Relaxed structures: P63/mmc Tl(10-11) on R-3m CdCl2(0001)

4 cells of Tl(10-11) on 7 of CdCl2(0001), with [11-2-3] along [10-10]; the film is strained by +2.7% and −1.4% in the plane and −1.0% along its normal. The learned potential PET-MAD placed the film on the substrate, for up to three pairs of terminations. DFT then relaxed up to 6 Å on each side of the interface, with the rest of the substrate held and the rest of the film rigid, and the same atoms of each slab alone.

The interface (Cd28Cl56Tl40), relaxed in r2SCAN+rVV10:
124
Lattice="0 6.6513 0 -13.4405 -3.3256 0 0 0 48" pbc="T T F"
Cl -11.523 -2.219 6.861
Cl -9.603 1.107 6.861
Cl -5.763 1.107 6.861
Cl -1.923 1.107 6.861
Cl -7.683 4.432 6.861
Cl -3.843 4.432 6.861
Cl -0.003 4.432 6.861
Cd -11.522 -0.001 8.304
Cd -7.682 -0.001 8.304
Cd -3.842 -0.001 8.304
Cd -0.002 -0.001 8.304
Cd -9.602 3.325 8.304
Cd -5.762 3.325 8.304
Cd -1.922 3.325 8.304
Cl -9.603 -1.109 9.739
Cl -5.763 -1.109 9.739
Cl -11.523 2.217 9.739
Cl -7.683 2.217 9.739
Cl -3.843 2.217 9.739
Cl -0.003 2.217 9.739
Cl -1.923 5.542 9.739
Cl -11.52 0 12.701
Cl -7.68 0 12.701
Cl -3.84 0 12.701
Cl 0 0 12.701
Cl -9.6 3.326 12.701
Cl -5.76 3.326 12.701
Cl -1.92 3.326 12.701
Cd -9.6 -1.109 14.141
Cd -5.76 -1.109 14.141
Cd -11.52 2.217 14.141
Cd -7.68 2.217 14.141
Cd -3.84 2.217 14.141
Cd 0 2.217 14.141
Cd -1.92 5.543 14.141
Cl -11.52 -2.217 15.58
Cl -9.6 1.109 15.58
Cl -5.76 1.109 15.58
Cl -1.92 1.109 15.58
Cl -7.68 4.434 15.58
Cl -3.84 4.434 15.58
Cl 0 4.434 15.58
Cl -9.6 -1.109 18.493
Cl -5.76 -1.109 18.493
Cl -11.52 2.217 18.493
Cl -7.68 2.217 18.493
Cl -3.84 2.217 18.493
Cl 0 2.217 18.493
Cl -1.92 5.543 18.493
Cd -11.52 -2.217 19.933
Cd -9.6 1.109 19.933
Cd -5.76 1.109 19.933
Cd -1.92 1.109 19.933
Cd -7.68 4.434 19.933
Cd -3.84 4.434 19.933
Cd 0 4.434 19.933
Cl -11.52 0 21.372
Cl -7.68 0 21.372
Cl -3.84 0 21.372
Cl 0 0 21.372
Cl -9.6 3.326 21.372
Cl -5.76 3.326 21.372
Cl -1.92 3.326 21.372
Cl -11.515 -2.233 24.293
Cl -13.438 1.114 24.292
Cl -9.584 1.103 24.286
Cl -5.74 1.1 24.308
Cl -1.913 1.102 24.314
Cl -7.666 4.42 24.296
Cl -3.834 4.439 24.309
Cd -11.506 0.001 25.687
Cd -7.66 -0.01 25.71
Cd -3.826 -0.005 25.749
Cd -13.432 3.317 25.734
Cd -9.594 3.309 25.717
Cd -5.756 3.317 25.729
Cd -1.914 3.333 25.716
Cl -13.418 -1.096 27.163
Cl -9.587 -1.12 27.157
Cl -5.753 -1.124 27.199
Cl -11.512 2.203 27.192
Cl -7.681 2.199 27.193
Cl -3.828 2.228 27.195
Cl -1.908 5.541 27.215
Tl -7.894 -0.211 30.242
Tl -4.573 0.575 30.25
Tl -11.287 -1.081 30.268
Tl -1.248 1.37 30.267
Tl -10.108 2.34 30.622
Tl -6.737 3.196 30.632
Tl -3.385 4.008 30.611
Tl -0.035 4.818 30.597
Tl -12.366 -2.936 32.845
Tl -9 -2.075 32.844
Tl -5.638 -1.253 32.867
Tl -2.282 -0.45 32.868
Tl -11.26 0.416 33.225
Tl -7.896 1.256 33.221
Tl -4.524 2.077 33.215
Tl -1.167 2.899 33.215
Tl -10.164 2.645 35.395
Tl -6.804 3.476 35.395
Tl -3.444 4.308 35.395
Tl -0.084 5.139 35.395
Tl -12.62 -1.544 35.834
Tl -9.26 -0.713 35.834
Tl -5.899 0.118 35.834
Tl -2.539 0.95 35.834
Tl -11.477 0.797 38.03
Tl -8.117 1.628 38.03
Tl -4.757 2.459 38.03
Tl -1.397 3.291 38.03
Tl -10.542 -2.537 38.395
Tl -7.182 -1.706 38.395
Tl -3.821 -0.874 38.395
Tl -0.461 -0.043 38.395
Tl -12.77 -1.075 40.704
Tl -9.41 -0.243 40.704
Tl -6.05 0.588 40.704
Tl -2.689 1.42 40.704
Tl -11.84 2.335 41.054
Tl -8.48 3.167 41.054
Tl -5.12 3.998 41.054
Tl -1.759 4.83 41.054

The strained slab of P63/mmc Tl(10-11) alone (Tl40), relaxed in r2SCAN+rVV10:
40
Lattice="0 6.6513 0 -13.4405 -3.3256 0 0 0 24" pbc="T T F"
Tl -10.899 -0.967 6.617
Tl -7.537 -0.141 6.615
Tl -4.178 0.695 6.617
Tl -0.818 1.523 6.616
Tl -13.293 1.5 7.102
Tl -9.931 2.333 7.099
Tl -6.572 3.161 7.102
Tl -3.212 3.997 7.099
Tl -12.214 -2.818 9.216
Tl -8.855 -1.986 9.217
Tl -5.494 -1.155 9.216
Tl -2.135 -0.324 9.217
Tl -11.204 0.476 9.659
Tl -7.844 1.306 9.658
Tl -4.483 2.139 9.659
Tl -1.123 2.968 9.658
Tl -13.432 1.941 11.786
Tl -10.072 2.772 11.786
Tl -6.712 3.604 11.786
Tl -3.352 4.435 11.786
Tl -12.527 -1.417 12.225
Tl -9.167 -0.585 12.225
Tl -5.807 0.246 12.225
Tl -2.447 1.078 12.225
Tl -11.385 0.924 14.421
Tl -8.025 1.756 14.421
Tl -4.665 2.587 14.421
Tl -1.305 3.419 14.421
Tl -10.45 -2.41 14.785
Tl -7.089 -1.578 14.785
Tl -3.729 -0.747 14.785
Tl -0.369 0.084 14.785
Tl -12.678 -0.947 17.095
Tl -9.317 -0.116 17.095
Tl -5.957 0.716 17.095
Tl -2.597 1.547 17.095
Tl -11.748 2.463 17.445
Tl -8.387 3.294 17.445
Tl -5.027 4.126 17.445
Tl -1.667 4.957 17.445
